Relaxed surfaces of Zr5Ga5Sn3In7 (F222)

Miller indices refer to the conventional cell with roughly a = 5.8 Å, b = 28.9 Å, c = 9.4 Å. A slab's termination, or an adsorbate's site, needn't be the most stable one. Unless it was free, the lattice is the bulk crystal's, which may come from another functional.

A (101) slab (25 Ga, 35 In, 15 Sn and 25 Zr atoms), relaxed in LDA:
100
Lattice="5.5351 0 0 0 28.774 0 0 0 24.8299" pbc="T T F"
In 2.766 1.489 7.276
In 2.795 7.206 7.305
In 2.809 12.949 7.258
Ga 0.154 14.366 7.338
Sn 2.786 15.856 7.273
In 2.776 18.721 7.334
Sn 2.784 21.64 7.29
In 2.775 24.499 7.331
Sn 2.772 27.399 7.278
Ga 0.043 2.891 7.369
In 2.789 4.371 7.356
Ga 0.051 8.678 7.368
In 2.806 10.108 7.358
Ga 0.039 20.062 7.409
Ga 0.051 25.825 7.404
Zr 0.11 5.787 7.688
Zr 0.125 11.542 7.679
Zr 0.124 17.215 7.653
Zr 0.121 22.962 7.658
Zr 0.107 28.754 7.684
Sn 4.279 1.428 9.897
In 4.296 4.297 9.922
Ga 1.648 5.702 9.946
Sn 4.279 7.196 9.908
In 4.307 10.073 9.923
Ga 1.669 11.468 9.932
Sn 4.287 12.974 9.884
In 4.275 15.846 9.894
Ga 1.676 17.288 9.905
In 4.3 18.717 9.909
In 4.267 21.564 9.905
Ga 1.677 23.052 9.906
In 4.303 24.439 9.909
In 4.266 27.281 9.899
Ga 1.671 28.757 9.907
Zr 1.54 2.838 9.986
Zr 1.547 8.584 9.965
Zr 1.54 14.378 10.001
Zr 1.528 20.179 10
Zr 1.529 25.923 10.013
In 0.222 1.458 12.415
Ga 2.989 2.9 12.415
In 0.222 4.335 12.415
Zr 2.989 5.783 12.415
In 0.222 7.18 12.415
Ga 2.989 8.671 12.415
In 0.222 10.056 12.415
Zr 2.989 11.538 12.415
In 0.222 12.899 12.415
Ga 2.989 14.38 12.415
Sn 0.222 15.814 12.415
Zr 2.989 17.22 12.415
In 0.222 18.685 12.415
Ga 2.989 20.09 12.415
Sn 0.222 21.587 12.415
Zr 2.989 22.981 12.415
In 0.222 24.453 12.415
Ga 2.989 25.855 12.415
Sn 0.222 27.358 12.415
Zr 2.989 28.768 12.415
Zr 4.438 2.838 14.844
Zr 4.439 14.378 14.829
Zr 4.451 20.179 14.829
Zr 4.45 25.923 14.817
Sn 1.7 1.428 14.933
In 1.683 4.297 14.908
Ga 4.331 5.702 14.884
Sn 1.7 7.196 14.922
Zr 4.431 8.584 14.865
In 1.671 10.073 14.907
Ga 4.31 11.468 14.898
Sn 1.692 12.974 14.946
In 1.704 15.846 14.936
Ga 4.303 17.288 14.925
In 1.679 18.717 14.921
In 1.712 21.564 14.925
Ga 4.302 23.052 14.924
In 1.676 24.439 14.921
In 1.713 27.281 14.93
Ga 4.307 28.757 14.923
Zr 0.333 5.787 17.142
Zr 0.337 28.754 17.145
Zr 0.318 11.542 17.151
Zr 0.32 17.215 17.177
Zr 0.323 22.962 17.172
Ga 0.405 20.062 17.421
Ga 0.392 25.825 17.426
Ga 0.4 2.891 17.461
In 3.19 4.371 17.474
In 3.184 7.206 17.525
Ga 0.393 8.678 17.462
In 3.173 10.108 17.472
Ga 0.29 14.366 17.491
In 3.203 18.721 17.496
Sn 3.194 21.64 17.54
In 3.203 24.499 17.499
In 3.213 1.489 17.554
In 3.169 12.949 17.572
Sn 3.193 15.856 17.557
Sn 3.207 27.399 17.552

A (051) slab (25 Ga, 35 In, 15 Sn and 25 Zr atoms), relaxed in LDA:
100
Lattice="5.7526 0 0 0 27.6784 0 0 0 24.9196" pbc="T T F"
Sn 4.387 10.386 7.292
In 1.522 21.464 7.289
Sn 4.408 21.484 7.338
Sn 4.372 27.006 7.303
Ga 2.819 2.246 7.391
In 1.405 4.872 7.359
In 4.328 4.91 7.419
In 1.496 10.437 7.362
Ga 2.827 13.314 7.384
In 1.418 15.952 7.351
In 4.331 15.98 7.38
Ga 2.848 24.363 7.383
In 1.479 27.054 7.36
Ga 2.891 7.574 7.461
Ga 2.896 18.709 7.456
Zr 5.712 2.205 7.669
Zr 5.72 13.283 7.663
Zr 0.02 18.827 7.745
Zr 5.741 24.355 7.731
Zr 0.013 7.758 7.767
In 4.281 0.842 9.914
In 1.429 0.875 9.938
In 1.433 11.94 9.924
In 4.286 11.904 9.894
Ga 5.746 14.795 9.946
Sn 1.452 22.983 9.923
Ga 5.738 3.704 9.959
Sn 1.438 6.373 9.976
In 4.311 6.39 10.004
Zr 2.86 9.142 9.982
Ga 5.738 9.34 9.985
Sn 1.451 17.453 9.967
In 4.319 17.455 9.971
Ga 5.741 20.386 9.954
In 4.307 22.991 9.962
Zr 2.869 25.764 10.015
Ga 5.741 25.959 9.963
Zr 2.867 3.67 10.069
Zr 2.874 14.736 10.058
Zr 2.87 20.231 10.068
Zr 5.742 5.067 12.44
Ga 2.869 10.586 12.418
In 1.429 13.376 12.428
Sn 4.319 13.38 12.432
Zr 5.746 21.673 12.443
In 1.415 24.455 12.441
Ga 2.865 27.214 12.404
In 1.431 2.321 12.46
Sn 4.324 2.321 12.46
Ga 2.865 5.106 12.516
In 1.415 7.866 12.478
In 4.311 7.863 12.469
Zr 5.746 10.647 12.477
Ga 2.871 16.16 12.46
Zr 5.749 16.16 12.46
In 1.429 18.944 12.492
Sn 4.319 18.94 12.488
Ga 2.869 21.734 12.502
In 4.311 24.457 12.45
Zr 5.742 27.253 12.48
Zr 2.867 0.972 14.851
Zr 2.869 6.556 14.905
Zr 2.87 12.09 14.852
In 4.319 14.865 14.948
Zr 2.874 17.584 14.862
Ga 5.738 22.981 14.935
Zr 2.86 23.178 14.937
Sn 1.438 25.947 14.943
In 4.311 25.93 14.915
Ga 5.738 0.937 14.961
In 1.429 3.766 14.982
In 4.281 3.8 15.005
Ga 5.741 6.361 14.956
Sn 1.452 9.338 14.996
In 4.307 9.33 14.958
Ga 5.741 11.934 14.965
Sn 1.451 14.867 14.952
Ga 5.746 17.525 14.973
In 1.433 20.38 14.996
In 4.286 20.416 15.026
Zr 5.741 7.965 17.188
Zr 0.02 13.493 17.175
Zr 0.013 24.562 17.152
Zr 5.712 2.437 17.25
Zr 5.72 19.037 17.257
Ga 2.819 2.395 17.528
Ga 2.848 7.957 17.536
Ga 2.896 13.612 17.464
In 4.331 16.34 17.539
Ga 2.827 19.007 17.535
Ga 2.891 24.746 17.458
In 4.328 27.41 17.501
In 1.479 5.267 17.56
Sn 4.372 5.314 17.617
Sn 4.408 10.837 17.581
In 1.522 10.856 17.63
In 1.418 16.369 17.569
In 1.496 21.883 17.558
Sn 4.387 21.934 17.627
In 1.405 27.448 17.56

A (111) slab (15 Ga, 21 In, 9 Sn and 15 Zr atoms), relaxed in LDA with the first 24 atoms held:
60
Lattice="5.5351 0 0 -1.4947 14.5954 0 0 0 29.2815" pbc="T T F"
In 4.262 9.522 11.858
Ga 1.495 10.891 12.092
Sn 4.262 12.371 12.345
Zr 1.495 13.768 12.583
In 0.222 0.641 12.834
Ga 2.989 2.049 13.075
In 0.222 3.451 13.314
Zr 2.989 4.878 13.558
In 0.222 6.263 13.795
Ga 2.989 7.724 14.044
In 0.222 9.075 14.275
Zr 2.989 10.553 14.527
In 0.222 11.886 14.755
Ga 2.989 13.354 15.006
Sn 1.716 0.155 15.244
Zr 4.484 1.56 15.484
In 1.716 3.005 15.731
Ga 4.484 4.389 15.967
Sn 1.716 5.849 16.217
Zr 4.484 7.235 16.454
In 1.716 8.694 16.703
Ga 4.484 10.064 16.937
Sn 1.716 11.544 17.19
Zr -1.051 12.94 17.428
Sn 1.264 13.22 7.439
In 2.754 1.487 7.778
Zr 0.091 0.06 7.959
Ga 0.053 2.913 8.099
In 2.783 4.312 8.315
In 2.801 7.103 8.768
Zr 0.11 5.689 8.914
Ga -0.034 8.595 9.097
In 2.738 9.942 9.282
Zr 0.073 11.42 9.788
In 2.857 12.701 9.787
Ga 0.22 14.213 10.101
Sn 4.27 1.017 10.357
Zr 1.533 2.405 10.679
In 4.289 3.833 10.849
Ga 1.648 5.217 11.114
Sn 4.273 6.691 11.331
Zr 1.537 8.044 11.608
In 1.729 14.363 17.759
Ga 0.255 1.199 17.974
In 3.175 2.612 18.209
Zr 0.405 4.056 18.353
In 3.212 5.406 18.715
Ga 0.26 6.841 18.907
In 3.221 8.265 19.033
Zr 0.429 9.694 19.28
In 3.306 11.113 19.887
Ga 0.344 12.536 20.019
Zr 1.818 0.774 20.171
Sn 3.208 13.975 20.354
In 4.666 2.243 20.779
Ga 1.842 3.529 20.909
Zr 1.789 6.403 21.099
Sn 4.637 5.138 21.362
Ga 2.191 9.153 21.458
In -0.806 8.068 21.58

A (010) slab (5 Ga, 7 In, 3 Sn and 5 Zr atoms), relaxed in LDA with the first 8 atoms held:
20
Lattice="5.5351 0 0 -2.5458 4.9149 0 0 0 27.9976" pbc="T T F"
Zr 1.495 2.457 11.792
Ga 0 0 11.867
In -1.273 2.457 13.239
In 2.768 0 13.272
Zr 0 0 14.738
Ga 1.495 2.457 14.661
In -1.273 2.457 16.09
Sn 2.768 0 16.162
In 2.768 0 7.459
In -1.273 2.457 7.527
Ga 1.495 2.457 8.651
Zr 0 0 9.016
Sn 2.768 0 10.354
In -1.273 2.457 10.384
Zr 1.495 2.457 17.436
Ga 0 0 17.471
In 2.768 0 19.233
Sn -1.273 2.457 19.196
Zr 0 0 20.142
Ga 1.495 2.457 20.392
